Relaxed structures: I4/mmm Bi2O2Te(101) on I41/amd ZrSiO4(100)

3 cells of Bi2O2Te(101) on 2 of ZrSiO4(100), with [13-1] along [01-1]; the film is strained by +0.3% and −0.7% in the plane and +0.4% along its normal. The learned potential PET-MAD placed the film on the substrate, for up to three pairs of terminations. DFT then relaxed up to 6 Å on each side of the interface, with the rest of the substrate held and the rest of the film rigid, and the same atoms of each slab alone.

The strained slab of I4/mmm Bi2O2Te(101) alone (36 Bi, 36 O and 18 Te atoms), relaxed in r2SCAN+rVV10:
90
Lattice="5.9897 6.6055 0 -5.9897 6.6055 0 0 0 34.56" pbc="T T F"
Bi -0.393 1.875 6.719
Bi -2.39 8.481 6.719
Bi 1.603 8.481 6.719
O -2.385 3.027 6.968
O 1.607 3.028 6.968
O -0.389 9.633 6.968
Te -4.381 6.286 7.647
Te -0.39 6.286 7.647
Te 3.604 6.286 7.647
O -0.389 2.626 8.752
O -2.385 9.232 8.752
O 1.608 9.231 8.752
Bi -2.387 3.78 8.99
Bi 1.606 3.78 8.989
Bi -0.39 10.386 8.99
Bi -0.39 0.836 10.325
Bi -2.387 7.442 10.325
Bi 1.606 7.442 10.325
O 1.607 2.065 10.619
O -0.389 8.671 10.619
O 3.604 8.67 10.619
Te -4.381 5.12 11.587
Te -0.389 5.12 11.587
Te 3.604 5.12 11.588
O -0.389 1.503 12.505
O -2.385 8.108 12.505
O 1.608 8.108 12.505
Bi -2.385 2.648 12.88
Bi 1.609 2.648 12.88
Bi -0.388 9.254 12.88
Bi -2.385 6.362 14.04
Bi 1.608 6.362 14.04
Bi 5.601 6.362 14.04
O -4.383 7.516 14.416
O -0.39 7.516 14.416
O 3.603 7.516 14.416
Te -0.39 3.924 15.366
Te -2.386 10.53 15.366
Te 1.607 10.53 15.366
O -2.385 6.926 16.319
O 1.608 6.926 16.319
O 5.601 6.926 16.319
Bi -4.381 8.072 16.694
Bi -0.388 8.072 16.694
Bi 3.605 8.072 16.694
Bi -2.385 5.18 17.853
Bi 1.608 5.18 17.853
Bi -0.389 11.785 17.853
O -4.383 6.334 18.23
O -0.39 6.334 18.23
O 3.603 6.334 18.23
Te -0.39 2.742 19.179
Te -2.386 9.348 19.179
Te 1.607 9.348 19.179
O -2.385 5.744 20.132
O 1.608 5.744 20.132
O -0.389 12.35 20.132
Bi -4.381 6.89 20.507
Bi -0.388 6.89 20.507
Bi 3.605 6.89 20.507
Bi -2.385 3.998 21.667
Bi 1.608 3.998 21.667
Bi -0.389 10.603 21.667
O -4.383 5.153 22.043
O -0.39 5.152 22.043
O 3.603 5.152 22.043
Te -0.39 1.56 22.992
Te -2.386 8.166 22.992
Te 1.607 8.166 22.992
O -2.384 4.605 23.926
O 1.609 4.605 23.926
O -0.387 11.21 23.926
Bi -4.382 5.812 24.237
Bi -0.389 5.812 24.237
Bi 3.605 5.812 24.237
Bi -2.387 2.878 25.549
Bi 1.606 2.878 25.549
Bi -0.391 9.484 25.549
O -0.388 4.035 25.784
O 3.605 4.035 25.784
O 1.609 10.64 25.784
Te -2.376 6.999 26.913
Te 1.617 6.999 26.913
Te 5.61 6.999 26.913
O -2.384 3.647 27.574
O 1.609 3.647 27.574
O -0.388 10.252 27.574
Bi -0.4 4.786 27.832
Bi 3.593 4.786 27.832
Bi 1.597 11.391 27.832
